Relaxed structures from a DFT study of these cases:
- Sn in place of one Si atom in the top plane of the Si-terminated NiSi2(111) surface
- Sn in place of one Si atom 1.4 Å below the Si-terminated NiSi2(111) surface
- Sn in place of one Si atom 3.0 Å below the Si-terminated NiSi2(111) surface
- Sn in place of one Si atom 4.6 Å below the Si-terminated NiSi2(111) surface

They can include metastable forms, forms that only their symmetry keeps from distorting, and reference structures, such as a clean host or a free molecule. Many lattices were held, and may come from another functional. Learned potentials proposed many of the starting structures, and made any amorphous part.

A slab (16 Ni, 31 Si and 1 Sn atoms), relaxed in rev-vdW-DF2 with the first 16 atoms held:
48
Lattice="7.6835 0 0 -3.8417 6.6541 0 0 0 24.5" pbc="T T F"
Si 0 2.218 5.5
Si 3.842 2.218 5.5
Si -1.921 5.545 5.5
Si 1.921 5.545 5.5
Ni 1.921 1.109 6.284
Ni 5.763 1.109 6.284
Ni 0 4.436 6.284
Ni 3.842 4.436 6.284
Si 0 0 7.068
Si 3.842 0 7.068
Si -1.921 3.327 7.068
Si 1.921 3.327 7.068
Si 1.921 1.109 8.637
Si 5.763 1.109 8.637
Si 0 4.436 8.637
Si 3.842 4.436 8.637
Ni 0 0 9.42
Ni -1.918 3.329 9.419
Ni 1.918 3.328 9.419
Ni 0 6.651 9.419
Si 0 2.217 10.225
Si 3.842 2.218 10.211
Si -1.922 5.546 10.225
Si 1.922 5.546 10.225
Si 0 0 11.782
Si -1.917 3.329 11.784
Si 1.916 3.329 11.783
Si 0 6.649 11.784
Ni 3.841 2.218 12.547
Ni 0 2.214 12.582
Ni -1.925 5.547 12.582
Ni 1.924 5.547 12.582
Si 1.921 1.109 13.354
Si 5.761 1.109 13.354
Si 0 4.436 13.366
Si 3.841 4.434 13.354
Si 3.841 2.218 14.911
Si -0.001 2.192 14.976
Si -1.944 5.558 14.976
Si 1.943 5.558 14.976
Ni 1.961 1.132 15.653
Ni 5.721 1.133 15.652
Ni -0.001 4.436 15.666
Ni 3.841 4.388 15.652
Si -1.915 3.331 16.385
Si 1.913 3.331 16.386
Si -0.001 6.646 16.386
Sn 7.681 0 17.038

A slab (16 Ni, 31 Si and 1 Sn atoms), relaxed in rev-vdW-DF2 with the first 16 atoms held:
48
Lattice="7.6835 0 0 -3.8417 6.6541 0 0 0 24.5" pbc="T T F"
Si 0 2.218 5.5
Si 3.842 2.218 5.5
Si -1.921 5.545 5.5
Si 1.921 5.545 5.5
Ni 1.921 1.109 6.284
Ni 5.763 1.109 6.284
Ni 0 4.436 6.284
Ni 3.842 4.436 6.284
Si 0 0 7.068
Si 3.842 0 7.068
Si -1.921 3.327 7.068
Si 1.921 3.327 7.068
Si 1.921 1.109 8.637
Si 5.763 1.109 8.637
Si 0 4.436 8.637
Si 3.842 4.436 8.637
Ni 0.007 0.004 9.418
Ni 3.835 0.004 9.418
Ni -1.921 3.327 9.43
Ni 1.921 3.319 9.418
Si 0.003 2.216 10.238
Si 3.839 2.216 10.238
Si -1.921 5.548 10.238
Si 1.921 5.545 10.191
Si 0.006 0.004 11.783
Si 3.836 0.004 11.783
Si -1.921 3.327 11.784
Si 1.921 3.32 11.783
Ni 1.921 5.545 12.491
Ni 0.003 2.216 12.611
Ni 3.839 2.216 12.611
Ni -1.921 5.549 12.611
Si 1.921 1.109 13.377
Si 5.763 1.16 13.378
Si -0.044 4.411 13.378
Si 3.886 4.411 13.378
Si -0.001 2.219 15.008
Si 3.843 2.219 15.008
Si -1.921 5.544 15.008
Sn 1.921 5.546 15.002
Ni 1.921 1.109 15.691
Ni 5.762 1.209 15.811
Ni -0.086 4.387 15.811
Ni 3.928 4.387 15.811
Si 0.069 0.04 16.547
Si 3.773 0.04 16.547
Si 1.921 3.248 16.547
Si -1.921 3.328 16.559

A slab (16 Ni, 31 Si and 1 Sn atoms), relaxed in rev-vdW-DF2 with the first 16 atoms held:
48
Lattice="7.6835 0 0 -3.8417 6.6541 0 0 0 24.5" pbc="T T F"
Si 0 2.218 5.5
Si 3.842 2.218 5.5
Si -1.921 5.545 5.5
Si 1.921 5.545 5.5
Ni 1.921 1.109 6.284
Ni 5.763 1.109 6.284
Ni 0 4.436 6.284
Ni 3.842 4.436 6.284
Si 0 0 7.068
Si 3.842 0 7.068
Si -1.921 3.327 7.068
Si 1.921 3.327 7.068
Si 1.921 1.109 8.637
Si 5.763 1.109 8.637
Si 0 4.436 8.637
Si 3.842 4.436 8.637
Ni 0.01 0.005 9.415
Ni 3.832 0.005 9.415
Ni -1.921 3.327 9.424
Ni 1.921 3.316 9.414
Si -0.008 2.223 10.244
Si 3.849 2.223 10.244
Si -1.921 5.536 10.244
Si 1.921 5.545 10.18
Si -1.921 3.327 11.826
Si 1.921 3.33 11.787
Si 0.002 6.653 11.787
Si 3.839 6.653 11.787
Ni 1.92 5.545 12.459
Ni -0.01 2.224 12.58
Ni 3.85 2.224 12.58
Ni -1.921 5.535 12.581
Si 1.921 1.109 13.313
Si 5.762 1.013 13.403
Si 0.083 4.484 13.404
Si 3.758 4.484 13.404
Si -0.04 2.241 14.926
Si 3.881 2.242 14.927
Si -1.921 5.498 14.927
Ni 1.921 1.108 15.622
Ni 5.763 1.124 15.713
Ni -0.012 4.428 15.713
Ni 3.853 4.43 15.714
Si 0.042 0.025 16.198
Si 3.801 0.024 16.194
Si 1.921 3.277 16.199
Si -1.922 3.328 16.494
Sn 1.92 5.546 17.741

A slab (16 Ni, 31 Si and 1 Sn atoms), relaxed in rev-vdW-DF2 with the first 16 atoms held:
48
Lattice="7.6835 0 0 -3.8417 6.6541 0 0 0 24.5" pbc="T T F"
Si 0 2.218 5.5
Si 3.842 2.218 5.5
Si -1.921 5.545 5.5
Si 1.921 5.545 5.5
Ni 1.921 1.109 6.284
Ni 5.763 1.109 6.284
Ni 0 4.436 6.284
Ni 3.842 4.436 6.284
Si 0 0 7.068
Si 3.842 0 7.068
Si -1.921 3.327 7.068
Si 1.921 3.327 7.068
Si 1.921 1.109 8.637
Si 5.763 1.109 8.637
Si 0 4.436 8.637
Si 3.842 4.436 8.637
Ni 0 0 9.408
Ni 3.842 0.003 9.426
Ni 1.923 3.326 9.426
Ni 5.76 3.326 9.426
Si 0 2.214 10.236
Si 3.842 2.218 10.237
Si -1.924 5.547 10.236
Si 1.924 5.547 10.236
Si 0 0 11.754
Si 3.842 0.046 11.773
Si 1.961 3.304 11.773
Si 5.723 3.304 11.773
Ni 0.001 2.126 12.583
Ni 3.842 2.218 12.634
Ni -2.001 5.591 12.583
Ni 2.001 5.591 12.583
Si 1.919 1.107 13.408
Si 5.766 1.107 13.407
Si 3.842 4.439 13.408
Sn 0 4.436 13.463
Si 3.843 2.217 15.007
Si 0.002 2.169 15.074
Si -1.961 5.569 15.074
Si 1.964 5.568 15.074
Ni 1.935 1.115 15.748
Ni 5.752 1.115 15.747
Ni 3.843 4.421 15.748
Ni 0.002 4.435 15.959
Si 3.843 0.02 16.502
Si 1.941 3.315 16.503
Si 5.746 3.316 16.502
Si -3.841 6.653 16.525

A slab (16 Ni, 31 Si and 1 Sn atoms), relaxed in rev-vdW-DF2 with the first 16 atoms held:
48
Lattice="7.6835 0 0 -3.8417 6.6541 0 0 0 24.5" pbc="T T F"
Si 0 2.218 5.5
Si 3.842 2.218 5.5
Si -1.921 5.545 5.5
Si 1.921 5.545 5.5
Ni 1.921 1.109 6.284
Ni 5.763 1.109 6.284
Ni 0 4.436 6.284
Ni 3.842 4.436 6.284
Si 0 0 7.068
Si 3.842 0 7.068
Si -1.921 3.327 7.068
Si 1.921 3.327 7.068
Si 1.921 1.109 8.637
Si 5.763 1.109 8.637
Si 0 4.436 8.637
Si 3.842 4.436 8.637
Ni 0 0 9.354
Ni 3.842 0.008 9.437
Ni 1.928 3.323 9.437
Ni 5.755 3.323 9.438
Si 0 2.277 10.239
Si -1.869 5.515 10.239
Si 1.87 5.516 10.239
Si 3.842 2.218 10.265
Sn 0 0 11.844
Si -1.917 3.329 11.831
Si 1.918 3.328 11.831
Si 0.001 6.65 11.831
Ni 3.842 2.217 12.633
Ni 0.001 2.323 12.711
Ni -1.829 5.492 12.711
Ni 1.83 5.492 12.711
Si 1.966 1.134 13.476
Si 5.719 1.134 13.476
Si 0 4.436 13.545
Si 3.842 4.384 13.476
Si 0.001 2.236 15.07
Si 3.842 2.218 15.052
Si -1.905 5.536 15.07
Si 1.907 5.536 15.07
Ni 1.925 1.111 15.779
Ni 5.76 1.111 15.779
Ni 3.843 4.432 15.779
Ni 0.001 4.436 15.87
Si 0 0 16.485
Si 3.843 0.008 16.53
Si 1.929 3.323 16.531
Si 5.756 3.323 16.53
